Relaxed structures from a DFT study of Si on an inner site of N in free-standing monolayer MoSi2N4

They can include metastable forms and reference structures, such as a clean host or a free molecule. Learned potentials proposed many of the starting structures, and made any amorphous part.

A slab (Mo36N143Si73, charge +2, net moment 1 μB), relaxed in r2SCAN+rVV10:
252
Lattice="17.3378 0 0 -8.6689 15.015 0 0 0 23" pbc="T T F"
N 1.456 0.829 7.752
N 4.339 0.835 7.813
N 7.227 0.839 7.825
N 10.115 0.838 7.832
N 12.992 0.829 7.799
N 15.883 0.828 7.763
N 0.002 3.349 7.752
N 2.892 3.338 7.804
N 5.779 3.339 7.823
N 8.669 3.339 7.825
N 11.558 3.337 7.825
N 14.443 3.34 7.791
N 1.447 5.844 7.813
N 4.336 5.838 7.823
N 7.224 5.839 7.822
N 10.113 5.839 7.823
N 13.003 5.839 7.821
N -1.444 5.864 7.773
N -2.887 8.349 7.811
N 2.895 8.342 7.825
N 5.781 8.341 7.825
N 8.668 8.341 7.823
N 11.558 8.342 7.821
N 0.006 8.35 7.813
N -4.327 10.843 7.811
N -1.437 10.849 7.814
N 1.453 10.848 7.822
N 4.339 10.844 7.832
N 7.224 10.844 7.825
N 10.114 10.844 7.822
N -5.758 13.335 7.773
N -2.879 13.348 7.813
N 2.891 13.348 7.831
N 5.769 13.339 7.799
N 8.669 13.341 7.792
N 0.007 13.352 7.822
Si 0.003 1.67 8.206
Si -1.443 4.192 8.22
Si -7.205 14.172 8.221
Si 2.892 1.668 8.269
Si 5.782 1.671 8.305
Si 8.669 1.673 8.309
Si 11.558 1.671 8.305
Si 14.439 1.665 8.25
Si 1.446 4.173 8.269
Si 4.336 4.172 8.304
Si 7.224 4.173 8.306
Si 10.112 4.173 8.307
Si 13.001 4.173 8.298
Si -2.889 6.684 8.287
Si 0.002 6.684 8.287
Si 2.893 6.674 8.305
Si 5.781 6.672 8.306
Si 8.668 6.673 8.306
Si 11.556 6.674 8.304
Si -4.332 9.177 8.297
Si -1.44 9.182 8.295
Si 1.45 9.18 8.302
Si 4.338 9.174 8.309
Si 7.225 9.173 8.307
Si 10.113 9.174 8.304
Si -5.77 11.674 8.287
Si -2.882 11.679 8.295
Si 0.006 11.682 8.302
Si 2.893 11.679 8.31
Si 5.781 11.677 8.305
Si 8.669 11.675 8.298
Si -4.325 14.178 8.287
Si -1.439 14.184 8.302
Si 1.447 14.184 8.31
Si 4.334 14.181 8.295
Si 7.217 14.175 8.251
N 0.005 1.671 9.937
N 2.873 1.684 10.019
N 5.772 1.673 10.046
N 14.415 1.653 9.998
N 1.45 4.149 10.02
N -1.44 4.242 9.963
N 4.326 4.166 10.048
N 7.221 4.171 10.048
N 10.116 4.17 10.05
N 13.003 4.16 10.046
N -2.891 6.683 10.03
N 0.005 6.677 10.031
N 2.89 6.665 10.046
N 5.778 6.67 10.048
N 8.666 6.672 10.047
N 11.556 6.669 10.045
N -4.334 9.176 10.037
N -1.441 9.18 10.036
N 1.451 9.179 10.042
N 7.224 9.179 10.05
N 10.109 9.176 10.045
N -5.772 11.673 10.03
N -2.885 11.68 10.036
N 0.008 11.683 10.042
N 8.659 11.683 10.046
N -7.16 14.15 9.964
N -4.329 14.183 10.031
N -1.439 14.185 10.042
N 4.35 14.19 10.05
N 7.194 14.16 9.998
N 8.673 1.673 10.05
N 11.577 1.678 10.054
N 4.341 9.177 10.05
N 2.901 11.684 10.051
N 5.797 11.69 10.054
N 1.455 14.188 10.051
Mo -1.473 2.582 11.106
Mo -8.615 14.952 11.107
Mo 1.419 2.488 11.246
Mo 2.89 0.005 11.271
Mo 5.781 0.002 11.28
Mo 8.672 0.004 11.289
Mo 11.569 0.007 11.296
Mo 14.464 0.009 11.281
Mo 4.318 2.501 11.292
Mo 7.221 2.504 11.289
Mo 10.119 2.505 11.295
Mo 13.022 2.503 11.306
Mo -2.889 5.021 11.274
Mo 0.004 5.003 11.271
Mo 2.88 4.992 11.292
Mo 5.773 5.002 11.292
Mo 8.667 5.004 11.292
Mo 11.561 5.003 11.292
Mo -4.335 7.51 11.28
Mo -1.443 7.512 11.276
Mo 1.447 7.508 11.28
Mo 4.334 7.504 11.289
Mo 7.222 7.507 11.292
Mo 10.111 7.506 11.288
Mo -5.777 10.008 11.28
Mo -2.887 10.012 11.28
Mo 0.004 10.012 11.283
Mo 2.894 10.011 11.289
Mo 5.784 10.014 11.295
Mo 8.668 10.013 11.292
Mo -7.21 12.506 11.274
Mo -4.33 12.512 11.276
Mo -1.441 12.515 11.283
Mo 1.451 12.516 11.289
Mo 4.345 12.519 11.296
Mo 7.234 12.529 11.306
N 2.826 1.658 12.535
N 5.77 1.667 12.527
N 8.668 1.671 12.533
N 11.574 1.671 12.541
N 1.404 4.121 12.535
N -1.43 4.156 12.508
N 4.322 4.164 12.536
N 7.219 4.169 12.535
N 10.116 4.171 12.538
N 13.02 4.167 12.535
N -2.89 6.678 12.521
N 0.002 6.668 12.516
N 2.884 6.666 12.527
N 5.775 6.67 12.536
N 8.667 6.673 12.536
N 11.559 6.673 12.529
N -4.334 9.177 12.524
N -1.443 9.176 12.524
N 1.446 9.175 12.527
N 4.336 9.174 12.533
N 7.225 9.177 12.538
N 10.114 9.177 12.529
N -5.775 11.676 12.521
N -2.889 11.68 12.523
N 0.003 11.68 12.528
N 2.896 11.681 12.533
N 5.789 11.691 12.541
N 8.674 11.695 12.535
N -7.23 14.201 12.508
N -4.338 14.186 12.516
N -1.445 14.183 12.527
N 1.45 14.186 12.533
N 4.357 14.194 12.538
N 14.633 1.642 12.672
N 7.294 14.355 12.672
Si 16.478 1.173 12.837
Si 2.875 1.668 14.284
Si 5.771 1.669 14.266
Si 8.655 1.67 14.272
Si 11.529 1.674 14.277
Si -1.447 4.17 14.266
Si 1.437 4.159 14.284
Si 4.33 4.168 14.276
Si 7.218 4.171 14.275
Si 10.105 4.175 14.277
Si 12.993 4.179 14.276
Si -2.894 6.678 14.259
Si -0.002 6.672 14.255
Si 2.886 6.667 14.266
Si 5.776 6.668 14.275
Si 8.665 6.671 14.275
Si 11.554 6.676 14.268
Si -4.335 9.175 14.264
Si -1.447 9.175 14.262
Si 1.441 9.17 14.266
Si 4.329 9.163 14.272
Si 7.223 9.166 14.277
Si 10.113 9.171 14.268
Si -5.778 11.673 14.259
Si -2.892 11.677 14.262
Si -0.005 11.676 14.267
Si 2.881 11.668 14.27
Si 5.769 11.651 14.277
Si 8.67 11.665 14.276
Si -7.226 14.18 14.266
Si -4.337 14.18 14.255
Si -1.452 14.18 14.266
Si 1.431 14.179 14.27
Si 4.312 14.168 14.279
Si 14.412 1.661 14.505
Si 7.2 14.153 14.504
N 4.323 0.833 14.74
N -1.449 5.834 14.731
N 1.438 5.83 14.74
N -2.891 8.34 14.748
N -0.004 8.335 14.746
N -4.337 10.844 14.748
N -1.449 10.842 14.749
N -5.786 13.346 14.731
N -2.898 13.347 14.746
N 7.213 0.834 14.752
N 10.098 0.833 14.757
N 12.958 0.82 14.791
Si -0.055 1.637 14.812
N 2.88 3.331 14.765
N 5.772 3.334 14.757
N 8.663 3.337 14.76
N 11.555 3.338 14.762
N 14.443 3.351 14.806
N 4.328 5.834 14.757
N 7.221 5.837 14.761
N 10.112 5.84 14.759
N 13.002 5.842 14.75
N 2.884 8.332 14.752
N 5.776 8.337 14.76
N 8.669 8.34 14.759
N 11.558 8.342 14.752
N 1.439 10.838 14.753
N 4.326 10.832 14.757
N 7.223 10.84 14.762
N 10.115 10.842 14.75
N -0.009 13.345 14.753
N 2.877 13.339 14.753
N 5.745 13.315 14.791
N 8.678 13.335 14.806
N 1.464 0.812 14.895
N -0.01 3.365 14.895
N 15.761 0.758 15.248

A slab (Mo36N143Si73, charge +2, net moment 3 μB), relaxed in r2SCAN+rVV10:
252
Lattice="17.3378 0 0 -8.6689 15.015 0 0 0 23" pbc="T T F"
N 1.453 0.83 7.894
N 4.345 0.829 7.909
N 7.226 0.834 7.927
N 10.111 0.834 7.927
N 12.992 0.829 7.908
N 15.885 0.83 7.894
N 0 3.346 7.894
N 2.892 3.338 7.918
N 5.779 3.337 7.929
N 8.669 3.337 7.928
N 11.558 3.337 7.93
N 14.445 3.339 7.918
N 4.334 5.84 7.929
N 7.224 5.839 7.928
N 10.113 5.839 7.928
N 13.003 5.84 7.929
N -1.445 5.852 7.908
N 1.445 5.852 7.909
N -2.89 8.344 7.927
N 0 8.346 7.928
N 2.89 8.344 7.927
N 5.779 8.342 7.928
N 8.669 8.342 7.928
N 11.558 8.342 7.928
N -4.333 10.843 7.927
N -1.444 10.845 7.926
N 1.444 10.845 7.926
N 4.332 10.843 7.927
N 7.224 10.844 7.929
N 10.114 10.844 7.929
N -5.769 13.34 7.908
N -2.886 13.345 7.928
N 0 13.346 7.926
N 2.885 13.345 7.927
N 5.768 13.34 7.908
N 8.669 13.344 7.918
Si 0 1.669 8.361
Si 2.898 1.663 8.377
Si 5.782 1.667 8.405
Si 8.669 1.669 8.408
Si 11.555 1.667 8.405
Si 14.439 1.663 8.377
Si -1.445 4.181 8.377
Si 1.444 4.181 8.377
Si 4.336 4.172 8.411
Si 7.224 4.172 8.409
Si 10.113 4.172 8.409
Si 13.001 4.172 8.411
Si -2.89 6.677 8.405
Si 0 6.679 8.402
Si 2.89 6.677 8.405
Si 5.78 6.674 8.409
Si 8.669 6.674 8.409
Si 11.557 6.674 8.409
Si -4.335 9.176 8.408
Si -1.446 9.178 8.407
Si 1.445 9.178 8.407
Si 4.335 9.176 8.408
Si 7.224 9.175 8.409
Si 10.113 9.175 8.409
Si -5.776 11.676 8.405
Si -2.888 11.677 8.407
Si 0 11.679 8.408
Si 2.888 11.677 8.407
Si 5.776 11.676 8.405
Si 8.669 11.676 8.411
Si -7.215 14.176 8.377
Si -4.33 14.178 8.402
Si -1.443 14.181 8.407
Si 1.443 14.181 8.407
Si 4.329 14.178 8.402
Si 7.215 14.176 8.376
N 0 1.669 10.091
N 2.929 1.653 10.119
N 5.783 1.667 10.149
N 11.554 1.667 10.149
N 14.409 1.653 10.119
N -1.451 4.213 10.119
N 1.45 4.213 10.119
N -2.891 6.678 10.149
N 0 6.673 10.15
N 2.89 6.678 10.149
N -1.446 9.177 10.15
N 1.445 9.177 10.15
N -5.776 11.675 10.149
N -2.889 11.678 10.15
N 2.889 11.678 10.15
N 5.776 11.675 10.149
N -7.191 14.155 10.119
N -4.335 14.181 10.15
N -1.444 14.181 10.15
N 1.444 14.181 10.15
N 4.335 14.181 10.15
N 7.19 14.155 10.119
N 8.669 1.67 10.15
N 4.335 4.172 10.155
N 7.223 4.173 10.151
N 10.114 4.173 10.151
N 13.002 4.172 10.155
N 5.78 6.673 10.151
N 8.669 6.674 10.151
N 11.557 6.673 10.151
N -4.336 9.175 10.15
N 4.335 9.175 10.15
N 7.225 9.176 10.151
N 10.112 9.176 10.151
N 0 11.679 10.15
N 8.669 11.677 10.155
Mo 1.497 2.533 11.301
Mo 15.84 2.533 11.301
Mo 8.668 14.954 11.301
Mo 2.889 0 11.393
Mo 5.782 0.001 11.39
Mo 8.669 0 11.391
Mo 11.555 0.001 11.39
Mo 14.448 0 11.392
Mo 4.341 2.499 11.397
Mo 7.226 2.503 11.391
Mo 10.111 2.503 11.391
Mo 12.996 2.499 11.397
Mo -2.89 5.013 11.397
Mo 0 5.005 11.392
Mo 2.89 5.013 11.397
Mo 5.78 5.006 11.393
Mo 8.669 5.006 11.393
Mo 11.557 5.006 11.393
Mo -4.336 7.509 11.391
Mo -1.447 7.511 11.39
Mo 1.447 7.51 11.39
Mo 4.336 7.509 11.391
Mo 7.224 7.507 11.393
Mo 10.113 7.507 11.393
Mo -5.779 10.008 11.391
Mo -2.89 10.01 11.391
Mo 0 10.011 11.391
Mo 2.889 10.01 11.391
Mo 5.779 10.008 11.391
Mo 8.669 10.009 11.393
Mo -7.218 12.508 11.397
Mo -4.333 12.509 11.39
Mo -1.445 12.513 11.391
Mo 1.444 12.512 11.391
Mo 4.333 12.509 11.39
Mo 7.217 12.508 11.397
N 5.786 1.666 12.633
N 8.669 1.67 12.633
N 11.552 1.666 12.633
N 4.332 4.17 12.635
N 7.224 4.172 12.634
N 10.113 4.172 12.634
N 13.005 4.17 12.635
N -2.891 6.68 12.633
N 0 6.67 12.63
N 2.891 6.68 12.633
N 5.78 6.673 12.634
N 8.669 6.674 12.635
N 11.558 6.673 12.634
N -4.335 9.176 12.633
N -1.445 9.177 12.633
N 1.445 9.177 12.633
N 4.335 9.176 12.633
N 7.224 9.176 12.634
N 10.113 9.176 12.634
N -5.774 11.674 12.633
N -2.889 11.678 12.633
N 0 11.679 12.633
N 2.889 11.678 12.633
N 5.774 11.674 12.633
N 8.669 11.681 12.635
N -4.338 14.183 12.63
N -1.445 14.181 12.633
N 1.444 14.181 12.633
N 4.337 14.183 12.63
N 2.873 1.664 12.653
N 14.464 1.664 12.653
N -1.433 4.159 12.653
N 1.433 4.159 12.653
N -7.229 14.197 12.653
N 7.228 14.197 12.653
Si 0 1.668 12.866
Si 2.897 1.664 14.415
Si 5.787 1.669 14.373
Si 8.669 1.669 14.374
Si 11.55 1.669 14.373
Si 14.44 1.664 14.414
Si -1.444 4.18 14.415
Si 1.444 4.18 14.415
Si 4.336 4.172 14.376
Si 7.225 4.172 14.376
Si 10.113 4.172 14.376
Si 13.001 4.172 14.376
Si -2.894 6.68 14.373
Si 0 6.682 14.373
Si 2.893 6.681 14.373
Si 5.78 6.674 14.376
Si 8.669 6.674 14.376
Si 11.557 6.674 14.376
Si -4.335 9.176 14.374
Si -1.446 9.178 14.374
Si 1.445 9.178 14.374
Si 4.335 9.176 14.374
Si 7.224 9.175 14.376
Si 10.113 9.175 14.376
Si -5.775 11.672 14.373
Si -2.888 11.677 14.374
Si 0 11.679 14.374
Si 2.888 11.677 14.374
Si 5.775 11.672 14.373
Si 8.669 11.676 14.376
Si -7.216 14.177 14.415
Si -4.328 14.177 14.373
Si -1.443 14.18 14.374
Si 1.442 14.18 14.374
Si 4.327 14.177 14.373
Si 7.216 14.177 14.414
N 4.348 0.83 14.856
N 7.227 0.833 14.857
N 10.11 0.833 14.857
N 12.99 0.83 14.856
N 2.889 3.337 14.875
N 5.779 3.336 14.857
N 8.669 3.337 14.857
N 11.558 3.336 14.857
N 14.448 3.337 14.875
N 4.334 5.84 14.857
N 7.224 5.839 14.858
N 10.114 5.839 14.858
N 13.004 5.84 14.857
N -1.448 5.853 14.856
N 1.448 5.853 14.856
N -2.891 8.345 14.857
N 0 8.346 14.855
N 2.89 8.345 14.857
N 5.779 8.342 14.857
N 8.669 8.342 14.859
N 11.558 8.342 14.857
N -4.332 10.842 14.857
N -1.444 10.845 14.857
N 1.444 10.845 14.857
N 4.332 10.842 14.857
N 7.223 10.845 14.857
N 10.114 10.845 14.857
N -5.769 13.337 14.856
N -2.886 13.345 14.855
N 0 13.346 14.857
N 2.886 13.345 14.855
N 5.769 13.337 14.856
N 8.669 13.347 14.875
Si 0.001 1.668 14.991
N 1.519 0.792 15.106
N 15.82 0.792 15.104
N 0 3.421 15.105

A slab (Mo36N143Si73, charge +2, net moment 1 μB), relaxed in r2SCAN+rVV10:
252
Lattice="17.3378 0 0 -8.6689 15.015 0 0 0 23" pbc="T T F"
N 1.452 0.831 7.903
N 4.347 0.827 7.904
N 7.227 0.832 7.923
N 10.11 0.832 7.923
N 12.99 0.827 7.904
N 15.886 0.831 7.903
N 0 3.345 7.906
N 2.891 3.338 7.924
N 5.78 3.336 7.928
N 8.669 3.337 7.926
N 11.558 3.336 7.928
N 14.447 3.338 7.924
N 4.335 5.84 7.928
N 7.224 5.84 7.927
N 10.113 5.84 7.927
N 13.003 5.84 7.928
N -1.445 5.85 7.912
N 1.445 5.85 7.912
N -2.891 8.344 7.926
N 0 8.346 7.927
N 2.891 8.344 7.926
N 5.78 8.342 7.928
N 8.669 8.343 7.927
N 11.558 8.342 7.928
N -4.334 10.843 7.927
N -1.444 10.844 7.925
N 1.444 10.844 7.925
N 4.334 10.843 7.926
N 7.224 10.845 7.931
N 10.113 10.845 7.931
N -5.77 13.342 7.912
N -2.885 13.343 7.925
N 0 13.344 7.923
N 2.885 13.343 7.925
N 5.77 13.342 7.912
N 8.669 13.345 7.92
Si 0 1.67 8.379
Si 2.9 1.662 8.381
Si 5.783 1.666 8.401
Si 8.669 1.668 8.405
Si 11.554 1.666 8.401
Si 14.437 1.662 8.381
Si -1.444 4.18 8.392
Si 1.443 4.18 8.392
Si 4.335 4.171 8.41
Si 7.225 4.171 8.407
Si 10.113 4.171 8.406
Si 13.002 4.171 8.41
Si -2.89 6.676 8.404
Si 0 6.678 8.401
Si 2.89 6.676 8.404
Si 5.78 6.674 8.407
Si 8.669 6.674 8.407
Si 11.558 6.674 8.407
Si -4.335 9.176 8.407
Si -1.445 9.177 8.406
Si 1.445 9.177 8.406
Si 4.335 9.176 8.407
Si 7.225 9.177 8.408
Si 10.113 9.177 8.408
Si -5.777 11.678 8.406
Si -2.889 11.677 8.406
Si 0 11.677 8.405
Si 2.888 11.677 8.406
Si 5.777 11.678 8.406
Si 8.669 11.679 8.412
Si -7.217 14.179 8.385
Si -4.329 14.178 8.401
Si -1.443 14.179 8.404
Si 1.443 14.179 8.404
Si 4.329 14.178 8.401
Si 7.217 14.179 8.385
N 2.949 1.632 10.121
N 14.389 1.632 10.12
N 0 1.668 10.109
N 5.79 1.665 10.146
N 8.669 1.668 10.148
N 11.548 1.665 10.146
N -1.441 4.22 10.131
N 1.441 4.22 10.131
N 7.225 4.172 10.149
N 10.112 4.172 10.149
N -2.892 6.679 10.149
N 2.892 6.679 10.149
N -4.336 9.177 10.15
N -1.445 9.178 10.15
N 1.445 9.178 10.15
N 4.336 9.177 10.15
N -2.888 11.677 10.149
N 0 11.678 10.149
N 2.888 11.677 10.149
N -7.198 14.16 10.127
N -4.328 14.177 10.148
N -1.442 14.178 10.147
N 1.442 14.178 10.147
N 4.328 14.177 10.148
N 7.198 14.16 10.127
N 4.337 4.172 10.153
N 13.001 4.172 10.153
N 0 6.68 10.15
N 5.781 6.674 10.151
N 8.669 6.675 10.15
N 11.557 6.674 10.151
N 7.226 9.177 10.151
N 10.112 9.177 10.151
N -5.776 11.677 10.151
N 5.777 11.677 10.151
N 8.669 11.681 10.157
Mo 1.523 2.521 11.308
Mo 15.815 2.521 11.308
Mo 8.669 14.96 11.316
Mo 2.9 0.001 11.39
Mo 8.669 -0.001 11.388
Mo 14.438 0.001 11.39
Mo 4.353 2.497 11.39
Mo 7.228 2.502 11.387
Mo 10.11 2.502 11.387
Mo 12.985 2.497 11.39
Mo -2.89 5.016 11.392
Mo 0 5.018 11.389
Mo 2.89 5.016 11.392
Mo 5.782 5.004 11.389
Mo 8.669 5.007 11.389
Mo 11.556 5.004 11.389
Mo -4.337 7.511 11.388
Mo -1.448 7.512 11.388
Mo 1.448 7.512 11.388
Mo 4.337 7.511 11.388
Mo 7.224 7.508 11.39
Mo 10.114 7.508 11.39
Mo -5.78 10.009 11.389
Mo -2.888 10.01 11.389
Mo 0 10.012 11.389
Mo 2.888 10.01 11.389
Mo 5.78 10.009 11.389
Mo 8.669 10.013 11.392
Mo -7.215 12.511 11.397
Mo -4.331 12.51 11.388
Mo -1.444 12.511 11.388
Mo 1.444 12.511 11.388
Mo 4.331 12.51 11.388
Mo 7.216 12.511 11.396
Mo -2.881 15.012 11.387
Mo 2.881 15.012 11.387
N 2.899 1.657 12.647
N 5.791 1.664 12.627
N 8.669 1.668 12.627
N 11.547 1.664 12.627
N 14.438 1.657 12.647
N -1.44 4.167 12.643
N 1.44 4.168 12.643
N 4.336 4.171 12.627
N 7.226 4.171 12.628
N 10.112 4.171 12.628
N 13.002 4.171 12.627
N -2.892 6.68 12.628
N 0 6.678 12.626
N 2.892 6.68 12.628
N 5.78 6.674 12.628
N 8.669 6.674 12.63
N 11.558 6.674 12.628
N -4.335 9.176 12.628
N -1.445 9.178 12.628
N 1.445 9.178 12.628
N 4.335 9.176 12.628
N 7.225 9.177 12.63
N 10.113 9.177 12.63
N -5.774 11.674 12.629
N -2.888 11.677 12.629
N 0 11.678 12.628
N 2.888 11.677 12.629
N 5.774 11.674 12.629
N 8.669 11.683 12.632
N -7.228 14.204 12.649
N -4.329 14.179 12.627
N -1.442 14.178 12.628
N 1.442 14.178 12.628
N 4.329 14.179 12.627
N 7.228 14.204 12.648
Si 0.001 1.757 12.839
Si 2.898 1.661 14.406
Si 5.787 1.666 14.368
Si 8.669 1.668 14.37
Si 11.551 1.666 14.368
Si 14.44 1.661 14.406
Si -1.448 4.178 14.401
Si 1.448 4.178 14.401
Si 4.336 4.17 14.368
Si 7.225 4.171 14.37
Si 10.113 4.171 14.37
Si 13.001 4.17 14.368
Si -2.893 6.679 14.369
Si 0 6.68 14.37
Si 2.893 6.679 14.369
Si 5.78 6.673 14.371
Si 8.669 6.673 14.372
Si 11.558 6.673 14.371
Si -4.335 9.175 14.371
Si -1.445 9.177 14.371
Si 1.445 9.177 14.371
Si 4.335 9.175 14.371
Si 7.225 9.175 14.372
Si 10.113 9.175 14.372
Si -5.775 11.672 14.37
Si -2.888 11.676 14.371
Si 0 11.677 14.371
Si 2.888 11.676 14.371
Si 5.775 11.672 14.37
Si 8.669 11.678 14.373
Si -7.216 14.178 14.407
Si -4.326 14.176 14.37
Si -1.442 14.179 14.371
Si 1.442 14.179 14.371
Si 4.326 14.176 14.37
Si 7.216 14.178 14.407
N 5.78 3.335 14.85
N 11.558 3.335 14.85
N 4.35 0.828 14.855
N 7.228 0.832 14.852
N 10.11 0.832 14.852
N 12.987 0.828 14.855
N 2.89 3.335 14.867
N 8.669 3.336 14.852
N 14.447 3.334 14.867
N 4.334 5.838 14.851
N 7.224 5.838 14.852
N 10.114 5.838 14.852
N 13.004 5.838 14.851
N -1.448 5.852 14.851
N 1.448 5.852 14.851
N -2.89 8.344 14.853
N 0 8.345 14.852
N 2.89 8.344 14.853
N 5.779 8.341 14.852
N 8.669 8.341 14.854
N 11.558 8.341 14.852
N -4.332 10.841 14.853
N -1.444 10.844 14.853
N 1.444 10.844 14.853
N 4.332 10.841 14.853
N 7.223 10.844 14.853
N 10.114 10.844 14.853
N -5.768 13.336 14.851
N -2.885 13.343 14.852
N 0 13.344 14.853
N 2.885 13.343 14.852
N 5.768 13.336 14.851
N 8.669 13.347 14.871
Si 0 1.656 14.967
N 1.519 0.789 15.097
N 15.819 0.789 15.097
N 0 3.415 15.081
